Relaxed structures from a DFT study of interstitial H at the intrinsic stacking fault on (111) in GaN (F-43m)

They can include metastable forms and reference structures, such as a clean host or a free molecule. Learned potentials proposed many of the starting structures, and made any amorphous part.

A guest at one site (Ga96HN96, charge +1), relaxed in r2SCAN:
193
Lattice="9.543 -5.5097 0 0 11.0193 0 0 0 20.7713" pbc="T T T"
Ga 7.951 -2.756 0.007
Ga 3.18 -0.003 0.006
Ga 6.361 -0.002 0.007
Ga 1.59 2.752 0.007
Ga 4.77 2.752 0.007
Ga 7.952 2.753 0.007
Ga 0 5.508 0.008
Ga 3.18 5.508 0.007
Ga 6.36 5.508 0.008
Ga 9.542 5.508 0.007
Ga 1.59 8.263 0.006
Ga 4.771 8.263 0.006
N 4.771 -2.754 1.952
N 7.952 -2.754 1.953
N -0.001 0.001 1.953
N 3.18 0 1.953
N 6.361 0.001 1.953
N 1.59 2.755 1.954
N 4.77 2.755 1.954
N 7.951 2.756 1.953
N 0 5.51 1.955
N 3.18 5.51 1.954
N 6.36 5.51 1.955
N 1.59 8.265 1.952
Ga 6.362 -3.671 2.597
Ga 1.59 -0.918 2.598
Ga 4.771 -0.918 2.598
Ga 7.951 -0.917 2.598
Ga -0.001 1.837 2.598
Ga 3.18 1.837 2.598
Ga 6.361 1.837 2.598
Ga 9.541 1.838 2.597
Ga 1.59 4.592 2.598
Ga 4.77 4.592 2.598
Ga 7.952 4.593 2.598
Ga 3.18 7.348 2.597
N 6.363 -3.668 4.548
N 1.59 -0.916 4.549
N 4.77 -0.916 4.549
N 7.951 -0.914 4.548
N 0 1.84 4.549
N 6.36 1.84 4.549
N 9.54 1.841 4.548
N 1.59 4.595 4.55
N 4.771 4.595 4.55
N 7.952 4.596 4.548
N 3.18 7.35 4.549
N 3.18 1.84 4.55
Ga 7.952 -4.587 5.19
Ga 3.18 -1.833 5.191
Ga 6.361 -1.832 5.19
Ga 9.54 -1.832 5.187
Ga 1.589 0.92 5.189
Ga 4.771 0.92 5.189
Ga 7.951 0.922 5.19
Ga 3.18 3.677 5.189
Ga 6.363 3.677 5.187
Ga 9.542 3.677 5.19
Ga 1.587 6.434 5.185
Ga 4.773 6.434 5.185
N 7.952 -4.585 7.145
N 3.18 -1.829 7.147
N 6.361 -1.83 7.145
N 9.538 -1.83 7.141
N 1.589 0.921 7.144
N 4.771 0.921 7.144
N 7.951 0.924 7.145
N 3.18 3.681 7.15
N 6.365 3.68 7.141
N 9.542 3.679 7.145
N 1.584 6.438 7.139
N 4.776 6.438 7.139
Ga 9.54 -5.505 7.785
Ga 4.771 -2.746 7.785
Ga 7.949 -2.75 7.785
Ga 3.18 0.007 7.788
Ga 6.363 0.005 7.785
Ga 9.54 0.006 7.783
Ga 1.58 2.757 7.77
Ga 4.78 2.757 7.77
Ga 7.954 2.76 7.785
Ga 3.18 5.531 7.757
Ga 6.363 5.516 7.783
Ga 1.589 8.274 7.785
N 9.541 -5.502 9.741
N 4.771 -2.746 9.74
N 7.95 -2.749 9.74
N 3.18 0.012 9.747
N 6.362 0.008 9.741
N 9.541 0.006 9.739
N 1.585 2.766 9.731
N 4.775 2.766 9.731
N 7.953 2.761 9.74
N 3.18 5.549 9.719
N 6.362 5.515 9.739
N 1.59 8.274 9.74
Ga 3.18 3.722 10.239
Ga 7.952 -4.584 10.381
Ga 3.18 -1.829 10.38
Ga 6.36 -1.83 10.378
Ga 9.535 -1.828 10.376
Ga 1.583 0.924 10.376
Ga 4.777 0.924 10.376
Ga 7.951 0.925 10.381
Ga 6.368 3.681 10.376
Ga 1.58 6.441 10.37
Ga 4.78 6.441 10.37
Ga 0 9.189 10.378
H 3.179 2.551 11.993
N 7.954 -4.59 12.333
N 3.18 -1.836 12.333
N 6.347 -1.842 12.331
N 9.508 -1.825 12.333
N 1.589 0.935 12.34
N 4.771 0.935 12.34
N 7.949 0.92 12.333
N 3.18 3.541 12.282
N 6.395 3.684 12.333
N 1.595 6.402 12.327
N 4.765 6.402 12.327
N 0.013 9.178 12.331
Ga 7.923 -2.759 12.987
Ga 3.18 -0.005 12.992
Ga 6.364 -0.01 12.983
Ga 9.528 0.005 12.989
Ga 7.98 2.75 12.987
Ga 6.375 5.514 12.989
Ga 9.539 5.5 12.983
Ga 3.18 5.569 13.005
Ga 1.596 8.264 12.982
Ga 4.764 8.263 12.982
Ga 1.446 2.735 13.059
Ga 4.913 2.735 13.059
N 7.948 -2.761 14.932
N 3.18 -0.005 14.932
N 6.361 -0.007 14.93
N 9.541 -0.004 14.932
N 7.955 2.748 14.932
N 3.18 5.48 14.918
N 6.362 5.505 14.932
N 1.592 8.253 14.926
N 4.768 8.253 14.926
N -0.001 11.012 14.93
N 1.578 2.749 14.961
N 4.782 2.749 14.961
Ga 9.523 -3.69 15.607
Ga 4.771 -0.927 15.586
Ga 7.95 -0.925 15.588
Ga 3.18 1.824 15.593
Ga 6.38 1.819 15.607
Ga 1.578 4.589 15.6
Ga 4.782 4.589 15.6
Ga 7.953 4.584 15.588
Ga 0.001 7.342 15.59
Ga 3.18 7.341 15.586
Ga 6.359 7.341 15.59
Ga 1.589 10.092 15.585
N 9.539 -3.68 17.541
N 4.771 -0.924 17.527
N 7.953 -0.923 17.53
N 3.18 1.832 17.531
N 6.364 1.83 17.541
N 1.59 4.588 17.535
N 4.77 4.588 17.535
N 7.951 4.587 17.53
N 0 7.342 17.531
N 3.18 7.336 17.525
N 6.36 7.342 17.531
N 1.59 10.095 17.527
Ga 6.361 -1.84 18.184
Ga 9.541 -1.841 18.188
Ga 1.59 0.911 18.186
Ga 4.77 0.911 18.186
Ga 7.956 0.912 18.189
Ga 3.18 3.668 18.187
Ga 6.363 3.669 18.188
Ga 9.542 3.669 18.184
Ga 1.589 6.425 18.187
Ga 4.771 6.425 18.187
Ga 7.947 6.421 18.189
Ga 3.18 9.177 18.18
N 6.361 -1.838 20.127
N 1.59 0.915 20.128
N 4.77 0.915 20.128
N 7.953 0.916 20.131
N 0 3.671 20.13
N 3.18 3.671 20.129
N 6.361 3.671 20.13
N 9.542 3.671 20.127
N 1.59 6.426 20.129
N 4.77 6.426 20.129
N 7.95 6.425 20.131
N 3.18 9.179 20.124

A guest at one site (Ga96HN96, charge +1), relaxed in r2SCAN:
193
Lattice="9.543 -5.5097 0 0 11.0193 0 0 0 20.7713" pbc="T T T"
Ga 4.771 -2.755 0.001
Ga 7.953 -2.755 0.002
Ga 0.001 0.001 -0.001
Ga 3.181 0.001 0.002
Ga 6.362 -0.001 0
Ga 9.542 0.001 0.001
Ga 1.591 2.755 0.002
Ga 4.771 2.755 0
Ga 7.953 2.755 -0.001
Ga 3.18 5.511 0
Ga 6.362 5.51 -0.001
Ga 1.59 8.266 0.002
N 0.005 0.003 1.95
N 7.955 2.757 1.949
N 6.364 5.511 1.949
N 4.773 -2.755 1.951
N 7.955 -2.754 1.953
N 3.184 0.001 1.952
N 6.364 0 1.951
N 1.593 2.757 1.952
N 4.773 2.756 1.951
N 0 5.512 1.951
N 3.182 5.512 1.951
N 1.592 8.267 1.953
Ga 6.364 -3.672 2.593
Ga 1.594 -0.916 2.594
Ga 4.774 -0.919 2.59
Ga 7.954 -0.917 2.593
Ga 0.003 1.839 2.594
Ga 3.183 1.838 2.591
Ga 6.365 1.837 2.587
Ga 1.59 4.595 2.59
Ga 4.773 4.594 2.587
Ga 7.958 4.595 2.585
Ga 0.002 7.349 2.593
Ga 3.182 7.348 2.593
N 6.366 -3.672 4.547
N 1.596 -0.914 4.549
N 4.776 -0.921 4.544
N 7.955 -0.916 4.548
N 0.006 1.84 4.549
N 3.185 1.84 4.547
N 6.367 1.839 4.543
N 1.59 4.597 4.544
N 4.776 4.595 4.543
N 7.964 4.599 4.539
N 3.184 7.348 4.548
N 0.003 7.35 4.547
Ga 7.959 -4.587 5.185
Ga 3.185 -1.835 5.186
Ga 6.366 -1.837 5.186
Ga 1.596 0.922 5.189
Ga 4.776 0.913 5.169
Ga 7.957 0.92 5.184
Ga 0.003 3.676 5.186
Ga 3.178 3.681 5.169
Ga 6.378 3.683 5.157
Ga 1.592 6.433 5.186
Ga 4.775 6.432 5.184
Ga 0.007 9.187 5.185
N 7.96 -4.588 7.142
N 3.187 -1.833 7.144
N 6.366 -1.835 7.143
N 1.6 0.924 7.15
N 4.782 0.921 7.134
N 7.957 0.92 7.142
N 0.006 3.677 7.144
N 3.188 3.682 7.134
N 6.393 3.692 7.122
N 1.593 6.432 7.142
N 4.775 6.432 7.142
N 0.006 9.188 7.142
Ga 4.812 2.779 7.651
Ga 4.776 -2.751 7.787
Ga 7.958 -2.753 7.783
Ga 0.006 0.004 7.786
Ga 3.188 -0.002 7.782
Ga 6.371 -0.002 7.78
Ga 1.592 2.763 7.782
Ga 7.968 2.753 7.774
Ga 0.005 5.513 7.787
Ga 3.183 5.52 7.78
Ga 6.368 5.524 7.775
Ga 1.594 8.269 7.783
H 3.794 2.191 9.408
N 4.77 -2.751 9.74
N 7.954 -2.77 9.735
N 0.001 0.001 9.739
N 3.195 0.009 9.746
N 6.388 -0.024 9.736
N 4.654 2.687 9.687
N 7.926 2.746 9.732
N 1.605 2.763 9.746
N 0.002 5.507 9.74
N 3.172 5.545 9.736
N 6.341 5.492 9.732
N 1.577 8.275 9.735
Ga 6.373 -1.863 10.393
Ga 9.532 -1.84 10.389
Ga 1.586 0.916 10.404
Ga 7.962 0.907 10.396
Ga 6.413 3.703 10.409
Ga 9.538 3.678 10.389
Ga 4.766 6.443 10.396
Ga 7.954 6.422 10.389
Ga 1.573 6.451 10.393
Ga 3.172 9.176 10.389
Ga 4.825 0.783 10.467
Ga 3.09 3.789 10.467
N 6.359 -1.841 12.337
N 9.537 -1.842 12.334
N 1.586 0.916 12.343
N 7.948 0.913 12.337
N 6.338 3.66 12.32
N 9.529 3.67 12.331
N 1.584 6.429 12.337
N 4.764 6.428 12.337
N 7.942 6.418 12.331
N 3.173 9.181 12.334
N 4.774 0.904 12.368
N 3.17 3.683 12.367
Ga 7.948 -2.763 12.99
Ga 3.166 -0.011 13.004
Ga 6.375 -0.015 13.012
Ga 9.541 -0.005 12.991
Ga 1.573 2.748 13.004
Ga 4.758 2.747 13
Ga 7.947 2.745 12.989
Ga 3.174 5.53 13.012
Ga 6.35 5.511 12.989
Ga 9.534 5.505 12.99
Ga 1.58 8.265 12.989
Ga 4.765 8.266 12.991
N 7.948 -2.76 14.932
N 3.176 -0.003 14.94
N 6.362 -0.005 14.945
N 9.539 -0.003 14.933
N 1.585 2.753 14.94
N 4.766 2.752 14.934
N 7.944 2.753 14.928
N 3.176 5.513 14.945
N 6.356 5.504 14.928
N 9.537 5.507 14.932
N 1.584 8.264 14.932
N 4.766 8.263 14.933
Ga 9.537 -3.677 15.59
Ga 4.768 -0.922 15.592
Ga 7.953 -0.925 15.592
Ga 3.175 1.834 15.592
Ga 6.358 1.834 15.59
Ga 9.537 1.834 15.584
Ga 1.585 4.591 15.592
Ga 4.766 4.59 15.59
Ga 7.948 4.589 15.585
Ga 6.357 7.343 15.584
Ga 3.175 7.351 15.592
Ga 1.583 10.099 15.59
N 9.54 -3.675 17.532
N 4.769 -0.92 17.534
N 7.951 -0.921 17.533
N 3.179 1.836 17.533
N 6.359 1.836 17.531
N 9.539 1.836 17.528
N 1.588 4.591 17.534
N 4.769 4.59 17.531
N 7.949 4.59 17.528
N 3.177 7.348 17.533
N 6.359 7.344 17.528
N 1.587 10.1 17.532
Ga 6.36 -1.839 18.181
Ga 9.541 -1.839 18.183
Ga 1.588 0.918 18.181
Ga 4.77 0.917 18.182
Ga 7.95 0.917 18.18
Ga 3.179 3.673 18.182
Ga 6.36 3.672 18.18
Ga 9.54 3.672 18.179
Ga 1.587 6.428 18.181
Ga 4.768 6.428 18.18
Ga 7.95 6.427 18.179
Ga 3.178 9.183 18.183
N 7.952 -4.591 20.126
N 3.18 -1.836 20.129
N 6.362 -1.838 20.127
N 1.591 0.919 20.127
N 4.772 0.918 20.128
N 7.952 0.918 20.126
N 0 3.673 20.129
N 3.181 3.674 20.128
N 6.362 3.673 20.126
N 1.589 6.429 20.127
N 4.771 6.428 20.126
N -0.001 9.183 20.126

A guest at one site (Ga96HN96, charge +1), relaxed in r2SCAN:
193
Lattice="9.543 -5.5097 0 0 11.0193 0 0 0 20.7713" pbc="T T T"
Ga 4.774 -2.75 0.008
Ga 7.957 -2.75 0.008
Ga 0.004 0.007 0.005
Ga 3.184 0.005 0.008
Ga 6.364 0.005 0.007
Ga 1.595 2.761 0.006
Ga 4.774 2.761 0.005
Ga 7.954 2.761 0.005
Ga 0.001 5.517 0.004
Ga 3.183 5.517 0.003
Ga 6.365 5.517 0.003
Ga 1.592 8.27 0.008
N 4.775 -2.746 1.959
N 7.957 -2.746 1.958
N 0.007 0.011 1.954
N 3.185 0.009 1.958
N 6.364 0.008 1.957
N 9.542 0.012 1.952
N 1.595 2.765 1.955
N 4.774 2.765 1.954
N 7.954 2.765 1.954
N 3.183 5.521 1.952
N 6.366 5.521 1.952
N 1.593 8.274 1.958
Ga 6.366 -3.663 2.599
Ga 1.595 -0.908 2.6
Ga 4.775 -0.909 2.6
Ga 7.955 -0.909 2.598
Ga 0.006 1.847 2.599
Ga 3.184 1.846 2.595
Ga 6.365 1.846 2.594
Ga 1.589 4.605 2.588
Ga 4.775 4.604 2.589
Ga 7.959 4.604 2.588
Ga 0 7.357 2.597
Ga 3.183 7.357 2.599
N 6.366 1.85 4.549
N 1.583 4.612 4.538
N 4.775 4.607 4.542
N 7.965 4.611 4.539
N 6.367 -3.661 4.553
N 1.597 -0.905 4.555
N 4.775 -0.905 4.557
N 7.954 -0.906 4.553
N 0.008 1.85 4.554
N 3.185 1.851 4.551
N 9.542 1.852 4.55
N 3.184 7.359 4.554
Ga 7.96 -4.577 5.189
Ga 3.185 -1.825 5.194
Ga 6.366 -1.826 5.192
Ga 1.597 0.931 5.194
Ga 4.776 0.932 5.184
Ga 7.955 0.93 5.19
Ga 0.003 3.688 5.189
Ga 3.171 3.698 5.161
Ga 6.378 3.696 5.161
Ga 1.589 6.445 5.186
Ga 4.776 6.441 5.189
Ga 0.004 9.198 5.189
N 7.962 -4.578 7.146
N 7.953 0.929 7.15
N 0.005 3.687 7.146
N 3.163 3.711 7.112
N 6.39 3.706 7.115
N 1.585 6.449 7.141
N 4.777 6.442 7.147
N 0.001 9.199 7.145
N 3.188 -1.82 7.155
N 6.366 -1.822 7.151
N 1.603 0.931 7.156
N 4.779 0.955 7.157
Ga 4.78 2.832 7.659
Ga 4.778 -2.744 7.791
Ga 7.961 -2.745 7.782
Ga 0.008 0.013 7.791
Ga 3.195 0.015 7.783
Ga 6.365 0.014 7.78
Ga 1.594 2.771 7.783
Ga 7.959 2.765 7.782
Ga 0.003 5.521 7.789
Ga 3.175 5.541 7.778
Ga 6.372 5.531 7.785
Ga 1.589 8.281 7.783
H 4.249 2.016 9.649
N 4.707 2.927 9.638
N 4.778 -2.751 9.748
N 7.975 -2.78 9.735
N 0.017 0.002 9.745
N 6.406 -0.042 9.744
N 7.945 2.746 9.738
N 1.602 2.762 9.742
N 0.001 5.507 9.743
N 6.358 5.492 9.741
N 3.163 5.568 9.732
N 1.572 8.275 9.736
N 3.2 -0.001 9.757
Ga 6.404 -1.905 10.398
Ga 1.593 0.929 10.41
Ga 7.974 0.917 10.406
Ga 0.001 3.67 10.393
Ga 6.387 3.668 10.401
Ga 9.536 3.681 10.394
Ga 3.105 3.781 10.41
Ga 4.775 6.429 10.393
Ga 7.962 6.409 10.391
Ga 1.571 6.45 10.395
Ga 3.159 9.137 10.397
Ga 4.833 0.513 10.581
N 6.368 -1.843 12.343
N 1.595 0.916 12.35
N 7.956 0.913 12.348
N 0.002 3.668 12.338
N 3.18 3.678 12.337
N 6.354 3.659 12.331
N 9.539 3.67 12.339
N 1.59 6.428 12.34
N 4.773 6.425 12.337
N 7.952 6.418 12.337
N 3.18 9.178 12.341
N 4.781 0.884 12.405
Ga 7.962 -2.768 12.997
Ga 3.151 -0.021 13.036
Ga 6.405 -0.025 13.046
Ga 1.589 2.754 12.999
Ga 4.767 2.76 12.99
Ga 7.953 2.75 12.997
Ga 0.008 5.503 12.997
Ga 3.182 5.519 13
Ga 6.361 5.505 12.989
Ga 9.54 5.504 12.996
Ga 1.583 8.26 12.998
Ga 4.774 8.258 12.997
N 4.773 -2.757 14.938
N 7.956 -2.76 14.938
N 4.771 2.749 14.929
N 1.594 2.754 14.939
N 7.951 2.753 14.937
N 0.002 5.506 14.939
N 3.183 5.51 14.938
N 6.363 5.505 14.931
N 1.59 8.263 14.939
N 0.002 11.016 14.938
N 3.179 -0.007 14.96
N 6.37 -0.008 14.966
Ga 4.773 -0.926 15.605
Ga 7.965 -0.928 15.606
Ga 0.004 1.833 15.593
Ga 3.181 1.837 15.597
Ga 6.363 1.838 15.596
Ga 1.594 4.591 15.594
Ga 4.773 4.589 15.588
Ga 7.953 4.59 15.591
Ga -0.001 7.343 15.592
Ga 3.181 7.346 15.593
Ga 6.364 7.342 15.589
Ga 1.584 10.095 15.603
N 6.365 -3.673 17.533
N 1.591 -0.918 17.542
N 4.774 -0.919 17.544
N 7.957 -0.92 17.544
N 0.004 1.838 17.536
N 3.184 1.839 17.537
N 6.362 1.839 17.536
N 1.593 4.593 17.536
N 4.774 4.593 17.531
N 7.954 4.593 17.534
N 0 7.347 17.535
N 3.182 7.348 17.535
Ga 7.956 -4.589 18.184
Ga 3.182 -1.836 18.191
Ga 6.365 -1.838 18.189
Ga 1.594 0.92 18.187
Ga 4.774 0.92 18.188
Ga 7.953 0.92 18.186
Ga 0.006 3.673 18.189
Ga 3.184 3.676 18.185
Ga 6.364 3.676 18.185
Ga 1.591 6.431 18.185
Ga 4.773 6.43 18.183
Ga -0.001 9.184 18.188
N 7.957 -4.585 20.13
N 3.183 -1.832 20.136
N 6.365 -1.833 20.135
N 1.595 0.924 20.132
N 4.774 0.923 20.133
N 7.953 0.924 20.131
N 0.004 3.678 20.134
N 3.184 3.68 20.131
N 6.364 3.68 20.13
N 1.592 6.434 20.131
N 4.774 6.434 20.129
N 0.002 9.188 20.133

A guest at one site (Ga96HN96, charge +1), relaxed in r2SCAN:
193
Lattice="9.543 -5.5097 0 0 11.0193 0 0 0 20.7713" pbc="T T T"
Ga 4.775 -2.757 0.005
Ga 7.957 -2.758 0.006
Ga 0.005 -0.003 0.004
Ga 3.187 -0.003 0.004
Ga 6.367 -0.003 0.006
Ga 1.595 2.752 0.006
Ga 4.777 2.753 0.005
Ga 7.957 2.752 0.003
Ga 0.005 5.506 0.004
Ga 3.185 5.507 0.006
Ga 6.365 5.507 0.004
Ga 1.595 8.262 0.003
N 7.957 -2.761 1.956
N 3.187 -0.005 1.955
N 6.368 -0.005 1.957
N 1.596 2.749 1.956
N 7.957 2.749 1.954
N 4.778 2.751 1.955
N 0.005 5.501 1.954
N 3.185 5.504 1.957
N 6.365 5.505 1.955
N 1.595 8.259 1.954
N 4.774 8.26 1.955
N 0.005 11.014 1.955
Ga 4.777 -0.923 2.597
Ga 7.957 -0.925 2.598
Ga 0.005 1.831 2.595
Ga 3.188 1.832 2.594
Ga 6.367 1.831 2.597
Ga 1.595 4.585 2.598
Ga 4.776 4.587 2.597
Ga 7.956 4.586 2.592
Ga 0.005 7.336 2.589
Ga 3.185 7.341 2.597
Ga 6.364 7.342 2.594
Ga 1.596 10.095 2.592
N 3.19 1.831 4.548
N 7.956 4.583 4.548
N 0.005 7.329 4.543
N 6.362 7.341 4.548
N 1.596 10.092 4.548
N 4.776 -0.925 4.552
N 7.957 -0.928 4.554
N 0.005 1.828 4.551
N 6.368 1.829 4.552
N 1.595 4.581 4.554
N 4.776 4.585 4.552
N 3.184 7.339 4.552
Ga 6.365 -1.843 5.191
Ga 1.603 0.914 5.174
Ga 4.779 0.912 5.191
Ga 7.957 0.908 5.189
Ga 0.005 3.664 5.194
Ga 3.187 3.666 5.191
Ga 6.365 3.665 5.189
Ga 1.596 6.417 5.189
Ga 4.773 6.421 5.191
Ga 7.949 6.423 5.174
Ga 0.005 9.162 5.161
Ga 3.187 9.175 5.189
N 6.366 -1.847 7.149
N 1.598 0.905 7.138
N 4.778 0.911 7.147
N 7.958 0.907 7.147
N 3.186 3.663 7.149
N 6.365 3.665 7.147
N 1.594 6.417 7.147
N 4.774 6.42 7.147
N 7.954 6.414 7.138
N 0.005 9.143 7.126
N 3.187 9.175 7.147
N 0.005 3.659 7.154
Ga 0.004 10.969 7.656
Ga 7.951 -2.763 7.786
Ga 3.193 -0.01 7.785
Ga 6.368 -0.008 7.787
Ga 1.601 2.747 7.786
Ga 4.776 2.746 7.791
Ga 7.948 2.74 7.779
Ga 0.005 5.499 7.791
Ga 3.184 5.501 7.787
Ga 6.359 5.5 7.785
Ga 1.605 8.249 7.779
Ga 4.777 8.255 7.791
H 0.005 1.125 9.411
N 4.78 -2.758 9.744
N 3.22 -0.013 9.741
N 6.382 0.003 9.739
N 0.004 0.132 9.691
N 4.773 2.751 9.744
N 7.962 2.779 9.736
N 0.005 5.506 9.744
N 3.171 5.513 9.739
N 6.332 5.497 9.741
N 1.59 8.289 9.736
N 7.958 -2.774 9.75
N 1.594 2.736 9.75
Ga 3.201 -1.842 10.4
Ga 6.365 -1.828 10.394
Ga 4.805 0.919 10.397
Ga 7.963 0.918 10.393
Ga 0.004 3.675 10.408
Ga 3.187 3.682 10.394
Ga 6.351 3.668 10.4
Ga 1.589 6.427 10.393
Ga 4.747 6.429 10.397
Ga 0.005 9.12 10.414
Ga 1.74 0.936 10.471
Ga 7.812 6.446 10.471
N 3.189 -1.833 12.341
N 6.369 -1.832 12.338
N 4.779 0.921 12.341
N 7.961 0.929 12.336
N 0.004 3.675 12.348
N 3.183 3.678 12.338
N 6.363 3.677 12.341
N 1.591 6.439 12.336
N 4.773 6.43 12.341
N 0.005 9.208 12.324
N 1.609 0.92 12.372
N 7.943 6.43 12.372
Ga 4.78 -2.753 12.995
Ga 7.954 -2.739 13.009
Ga 0.004 0.013 13.004
Ga 3.206 -0.006 13.017
Ga 6.372 0.006 12.994
Ga 1.598 2.771 13.009
Ga 4.772 2.756 12.995
Ga 7.95 2.761 12.994
Ga 0.005 5.517 12.995
Ga 3.18 5.515 12.994
Ga 6.346 5.503 13.017
Ga 1.602 8.271 12.994
N 4.777 -2.752 14.937
N 7.956 -2.752 14.945
N 0.004 0.003 14.938
N 3.19 0 14.949
N 6.369 0.003 14.936
N 1.596 2.758 14.945
N 4.775 2.757 14.937
N 7.96 2.761 14.932
N 0.004 5.513 14.936
N 3.183 5.513 14.936
N 6.362 5.51 14.949
N 1.592 8.27 14.932
Ga 6.365 -3.671 15.596
Ga 1.596 -0.916 15.594
Ga 4.782 -0.918 15.596
Ga 7.958 -0.914 15.594
Ga 0.005 1.84 15.596
Ga 3.187 1.839 15.596
Ga 6.367 1.84 15.588
Ga 1.594 4.596 15.594
Ga 4.77 4.592 15.596
Ga 7.956 4.594 15.594
Ga 0.005 7.349 15.589
Ga 3.185 7.349 15.588
N 6.366 -3.673 17.538
N 1.595 -0.918 17.535
N 4.779 -0.919 17.538
N 7.958 -0.918 17.537
N 0.005 1.836 17.537
N 3.186 1.837 17.538
N 6.368 1.838 17.532
N 1.594 4.592 17.537
N 4.773 4.591 17.538
N 7.957 4.591 17.535
N 0.005 7.347 17.532
N 3.184 7.347 17.532
Ga 7.957 -4.592 18.186
Ga 3.186 -1.837 18.184
Ga 6.368 -1.837 18.187
Ga 1.596 0.918 18.186
Ga 4.778 0.919 18.185
Ga 7.957 0.919 18.184
Ga 0.005 3.673 18.186
Ga 3.184 3.673 18.187
Ga 6.366 3.673 18.184
Ga 1.595 6.428 18.184
Ga 4.774 6.428 18.185
Ga 0.005 9.182 18.184
N 7.957 -4.594 20.132
N 3.186 -1.839 20.13
N 6.367 -1.839 20.133
N 1.595 0.915 20.132
N 4.778 0.916 20.132
N 7.957 0.916 20.13
N 0.005 3.669 20.132
N 3.185 3.671 20.133
N 6.367 3.671 20.13
N 1.595 6.425 20.13
N 4.775 6.426 20.132
N 0.005 9.18 20.131
